Relaxed point defects in HgBe3Te4 (P-43m)

Each is one defect in a periodic cell, named by the atoms that it adds and removes. Nearby atoms may have rearranged, and its site needn't be the most stable one. Unless it was free, the lattice is the bulk crystal's, which may come from another functional.

One interstitial H atom (Be18HHg6Te24, charge +1), loosely relaxed in r2SCAN+rVV10:
49
Lattice="-5.8698 -5.8698 5.8698 -5.8698 5.8698 5.8698 -5.8698 0 -11.7396" pbc="T T T"
Te -7.495 -1.588 -10.069
Te -10.151 -1.532 -7.445
Te -7.443 1.622 -7.433
Be -8.731 -2.818 -5.896
Hg -5.844 0.034 -5.891
Be -8.783 2.949 -5.824
H -11.184 -4.825 -5.321
Te -13.317 -1.524 -4.28
Te -7.417 -1.516 -4.275
Te -10.156 1.6 -4.285
Te -10.09 -4.14 -4.222
Be -2.961 0.044 -2.954
Be -5.854 -2.907 -2.933
Be -11.772 -2.822 -2.864
Be -8.789 0.052 -2.919
Be -11.704 2.943 -2.911
Te -7.465 -4.26 -1.593
Te -15.934 -1.589 -1.62
Te -4.277 -1.555 -1.577
Te -10.14 -1.522 -1.554
Te -13.306 1.617 -1.564
Te -7.441 1.62 -1.564
Te -10.148 4.303 -1.563
Be -8.8 -2.902 0.017
Hg -11.735 0.038 0.022
Hg -5.874 0.005 -0.021
Be -8.791 2.956 0.024
Te -10.169 -4.254 1.573
Te -13.301 -1.556 1.59
Te -7.443 -1.545 1.589
Te -10.151 1.608 1.59
Te -4.296 1.594 1.558
Te -7.451 4.326 1.595
Be -5.847 -2.89 2.923
Be -8.794 0.039 2.941
Be -5.855 2.943 2.91
Be -11.725 -2.909 2.956
Be -14.652 -0.039 2.96
Be -2.953 0.08 2.954
Te -7.479 -4.207 4.274
Te -10.142 -1.544 4.293
Te -7.444 1.622 4.298
Hg -6.275 5.428 5.46
Hg -11.759 -0.004 5.843
Be -8.821 -2.884 5.906
Hg -5.868 0.04 5.863
Be -8.834 2.939 5.89
Te -10.195 1.59 7.441
Be -8.793 0.082 8.791

One interstitial H atom (Be18HHg6Te24, charge -1), loosely relaxed in r2SCAN+rVV10:
49
Lattice="-5.8698 -5.8698 5.8698 -5.8698 5.8698 5.8698 -5.8698 0 -11.7396" pbc="T T T"
Te -7.417 -1.529 -10.142
Te -7.489 1.601 -7.442
Hg -5.826 0.054 -5.923
Be -8.825 2.952 -5.839
Be -8.233 -3.448 -5.21
Te -10.223 1.605 -4.283
Te -10.234 -4.381 -4.186
Te -7.489 -1.368 -4.24
Be -11.791 -2.929 -2.936
Be -2.885 0.046 -2.853
Be -8.869 0.097 -2.873
Be -11.791 2.928 -2.906
Be -5.906 2.948 -2.923
Te -10.124 -1.643 -1.633
Te -4.169 -1.587 -1.615
Te -7.557 -4.387 -1.509
Te -13.323 1.554 -1.55
Te -7.458 1.61 -1.514
Te -10.208 4.195 -1.509
Hg -11.647 -0.091 -0.072
Hg -5.763 -0.067 -0.106
Be -8.825 -2.931 0.03
Be -8.808 2.938 0.079
H -13.192 1.627 1.429
Te -7.458 -1.513 1.519
Te -4.301 1.628 1.517
Te -10.17 -4.279 1.615
Te -13.34 -1.559 1.593
Te -10.194 1.574 1.593
Te -7.427 4.345 1.589
Be -12.428 2.402 2.343
Be -5.843 -2.813 2.873
Be -8.8 0.036 2.93
Be -2.999 0.041 2.894
Be -5.869 2.944 2.911
Be -14.783 -0.092 3.043
Te -4.233 -1.582 4.19
Te -7.388 -4.189 4.272
Te -10.143 -1.562 4.259
Te -7.416 1.588 4.294
Hg -5.774 -0.066 5.763
Be -8.786 -2.885 5.862
Hg -11.665 0.01 5.865
Be -8.738 3.023 5.858
Te -7.435 -1.521 7.431
Te -10.134 1.637 7.411
Be -8.815 0.038 8.794
Te -10.149 -1.57 10.138
Hg -11.751 0.008 11.665

One interstitial H atom (Be18HHg6Te24, charge -2, atomic moments summing to 0.5 μB), loosely relaxed in r2SCAN+rVV10:
49
Lattice="-5.8698 -5.8698 5.8698 -5.8698 5.8698 5.8698 -5.8698 0 -11.7396" pbc="T T T"
Te -7.421 -1.533 -10.145
Te -7.518 1.633 -7.464
Hg -11.609 -0.079 -5.948
Hg -5.817 0.063 -5.938
Be -8.821 2.96 -5.839
Be -8.221 -3.447 -5.176
Te -10.219 1.615 -4.279
Te -10.236 -4.38 -4.183
Te -7.502 -1.375 -4.244
Be -11.796 -2.927 -2.932
Be -8.87 0.097 -2.874
Be -2.881 0.05 -2.855
Be -11.788 2.93 -2.903
Be -5.904 2.951 -2.927
Te -10.122 -1.646 -1.638
Te -4.151 -1.588 -1.604
Te -13.347 1.594 -1.552
Te -7.565 -4.365 -1.508
Te -7.457 1.608 -1.517
Te -10.181 4.168 -1.527
Hg -11.653 -0.072 -0.076
Hg -5.784 -0.08 -0.13
Be -8.836 -2.922 0.036
Be -8.806 2.924 0.081
Te -7.459 -1.514 1.521
H -13.195 1.619 1.451
Te -4.314 1.617 1.494
Te -10.157 -4.248 1.639
Te -13.35 -1.564 1.605
Te -10.186 1.598 1.615
Te -7.43 4.335 1.597
Be -12.443 2.425 2.344
Be -5.847 -2.826 2.865
Be -8.794 0.038 2.925
Be -3.002 0.048 2.881
Be -5.868 2.933 2.911
Be -14.784 -0.09 3.047
Te -4.242 -1.58 4.165
Te -7.375 -4.203 4.286
Te -10.137 -1.559 4.253
Te -7.398 1.562 4.303
Hg -11.694 0 5.839
Be -8.787 -2.886 5.856
Be -8.734 3 5.861
Te -7.437 -1.522 7.43
Te -10.144 1.609 7.404
Be -8.805 0.038 8.794
Te -10.143 -1.57 10.13
Hg -11.727 -0.003 11.681

One interstitial H atom (Be18HHg6Te24, atomic moments summing to 0.5 μB), relaxed in r2SCAN+rVV10:
49
Lattice="-5.8698 -5.8698 5.8698 -5.8698 5.8698 5.8698 -5.8698 0 -11.7396" pbc="T T T"
Te -10.157 -1.537 -7.447
Te -7.449 1.619 -7.45
Be -8.756 -2.834 -5.874
Hg -5.853 0.036 -5.908
Be -8.799 2.958 -5.854
H -11.036 -5.101 -5.19
Te -7.418 -1.502 -4.279
Te -10.165 1.616 -4.293
Te -9.992 -4.049 -4.109
Be -2.962 0.057 -2.965
Be -5.86 -2.894 -2.928
Be -11.759 -2.838 -2.888
Be -8.799 0.062 -2.932
Be -11.731 2.956 -2.922
Te -4.274 -1.551 -1.589
Te -10.147 -1.506 -1.561
Te -13.317 1.622 -1.561
Te -7.446 1.624 -1.576
Te -10.145 4.319 -1.586
Te -7.423 -4.238 -1.544
Be -8.802 -2.88 0.014
Hg -11.743 0.037 0.017
Hg -5.875 0.003 -0.036
Be -8.811 2.961 0.008
Te -10.181 -4.236 1.548
Te -4.3 1.587 1.542
Te -1.657 -1.618 1.647
Te -13.331 -1.536 1.587
Te -7.447 -1.527 1.589
Te -10.164 1.616 1.589
Te -7.466 4.316 1.584
Be -11.742 -2.896 2.928
Be -5.868 -2.9 2.928
Be -8.806 0.043 2.94
Be -2.955 0.056 2.935
Be -5.87 2.934 2.903
Be -14.637 0.041 2.978
Te -7.504 -4.213 4.235
Te -10.154 -1.545 4.282
Te -7.454 1.61 4.297
Hg -6.172 5.544 5.56
Be -8.815 -2.898 5.874
Hg -11.747 -0.012 5.867
Hg -5.866 0.03 5.864
Be -8.84 2.932 5.887
Te -7.452 -1.53 7.447
Te -10.193 1.577 7.457
Be -8.801 0.054 8.802
Te -10.096 -1.626 10.083
